KAgLa2Cd2F12 (P-6)

KAgLa2Cd2F12 was built from NaLaCdF6 (P3; itself a constructed crystal) by replacing Na by K, then replacing 50% of the K by Ag in an ordered pattern.

How was it computed?
VASP relaxed the cell in HSE06, with PBE PAW potentials (F, K_sv, Ag, Cd, La), a 520 eV cutoff, Gaussian smearing of 0.02 eV, 25% exact exchange screened at 0.2 1/Å, and energies, forces and stresses corrected to twice the k-points along each axis by r2SCAN's change. A copy was also relaxed with r2SCAN (VASP) and the machine-learned potential PET-MAD-S 1.6.

Computing times, on virtual CPUs of a shared Intel Xeon server
Method | k-points | One run
HSE06 (VASP) | 3×3×2 | 8.8 min on 16 CPUs
r2SCAN (VASP) | 4×4×3 | 3 min on 6 CPUs
RS-DDH (VASP) | 2×2×2 | 5.5 min on 8 CPUs
HSE06+BSE (VASP) | 4×4×3 | 22 min on 16 CPUs
PET-MAD-S 1.6 | n/a | under 1 s on 1 CPU
One run is the wall time to compute the 18-atom cell from scratch, at fixed geometry with those k-points, plus any analysis of its bands, orbitals and charges, which differs between methods. One run of RS-DDH (VASP) leaves out the run for its permittivity. Semilocal runs correct the energies, forces and stresses of HSE06 (VASP) for a coarse k-mesh, and a single run's time leaves them out. The time of a method with +BSE in its name includes its semilocal bands and screening, but not the run whose gap it borrows.

The HSE06 k-mesh is coarse, which can put its gap about 0.05 eV off.

Where are the atoms?
{"space_group": "P-6 (No. 174)", "abc_angstrom": [6.237, 6.237, 7.536], "angles": [90, 90, 120], "sites": [["F", "3j", 0.0712, 0.4295, 0], ["F", "3k", 0.0764, 0.4126, 0.5], ["F", "6l", 0.3798, 0.2996, 0.2536], ["Ag", "1b", 0, 0, 0.5], ["K", "1a", 0, 0, 0], ["Cd", "1e", 0.6667, 0.3333, 0], ["Cd", "1f", 0.6667, 0.3333, 0.5], ["La", "2h", 0.3333, 0.6667, 0.2513]]}

What is known of its stability?
At 0 K, PET-MAD-S 1.6 finds it unstable, with imaginary vibration at the zone centre (down to 39i cm⁻¹).

What does the calculation predict?
Method | Band gap (eV) | Formation energy (eV/atom) | Volume per atom (Å³) | Bulk modulus (GPa)
HSE06 | 4.87 | −3.136 | 14.10 | n/a
r2SCAN | 3.36 | −3.290 | 13.83 | n/a
PET-MAD-S 1.6 | n/a | −3.290 | 13.76 | 86

In HSE06 the gap is nearly direct in this ordered cell; the valence edge is mainly Ag d. The hybrid RS-DDH in the program VASP disagrees on the band gap, giving 6.52 eV.